Relaxed crystal structures

Ca4TiAs4 (P-43n), relaxed in r2SCAN:
{"group": "P-43n", "cell": {"a": 12.35}, "sites": [["Ti", "2a", 0, 0, 0], ["Ti", "6c", 0.25, 0.5, 0], ["As", "8e", 0.1133, 0.1133, 0.1133], ["As", "24i", 0.3597, 0.3817, 0.1123], ["Ca", "8e", 0.8531, 0.8531, 0.8531], ["Ca", "24i", 0.0967, 0.3531, 0.1388]]}

Ba4TiAs4 (P-43n), relaxed in r2SCAN:
{"group": "P-43n", "cell": {"a": 13.527}, "sites": [["Ti", "2a", 0, 0, 0], ["Ti", "6c", 0.25, 0.5, 0], ["As", "8e", 0.1057, 0.1057, 0.1057], ["As", "24i", 0.3511, 0.3883, 0.1046], ["Ba", "8e", 0.8516, 0.8516, 0.8516], ["Ba", "24i", 0.0924, 0.3517, 0.1363]]}

Ba4TiAs4 (P-43n), relaxed in HSEsol:
{"group": "P-43n", "cell": {"a": 13.37}, "sites": [["Ti", "2a", 0, 0, 0], ["Ti", "6c", 0.25, 0.5, 0], ["As", "8e", 0.1056, 0.1056, 0.1056], ["As", "24i", 0.3509, 0.3883, 0.1046], ["Ba", "8e", 0.8513, 0.8513, 0.8513], ["Ba", "24i", 0.092, 0.3516, 0.1368]]}

K2Cu2TiTe4 (P42/mcm), relaxed in r2SCAN:
{"group": "P4_2/mcm", "cell": {"a": 6.073, "c": 14.488}, "sites": [["Ti", "2b", 0, 0, 0.25], ["Cu", "4e", 0, 0.5, 0.25], ["Te", "8o", 0.2501, 0.2501, 0.1468], ["K", "4j", 0.2467, 0.2467, 0.5]]}

Cs2Cu2TiTe4 (C222), relaxed in r2SCAN:
{"group": "C222", "cell": {"a": 6.205, "b": 15.42, "c": 6.204}, "sites": [["Ti", "2a", 0, 0, 0], ["Cu", "2b", 0, 0.5, 0], ["Cu", "2d", 0, 0, 0.5], ["Te", "8l", 0.2481, 0.0945, 0.2476], ["Cs", "4k", 0.25, 0.25, 0.7469]]}

BaCa3TiAs4 (P-43n), relaxed in r2SCAN:
{"group": "P-43n", "cell": {"a": 12.661}, "sites": [["Ti", "2a", 0, 0, 0], ["Ti", "6c", 0.25, 0.5, 0], ["As", "8e", 0.1137, 0.1137, 0.1137], ["As", "24i", 0.3605, 0.3759, 0.0961], ["Ba", "8e", 0.8475, 0.8475, 0.8475], ["Ca", "24i", 0.0938, 0.3552, 0.1353]]}
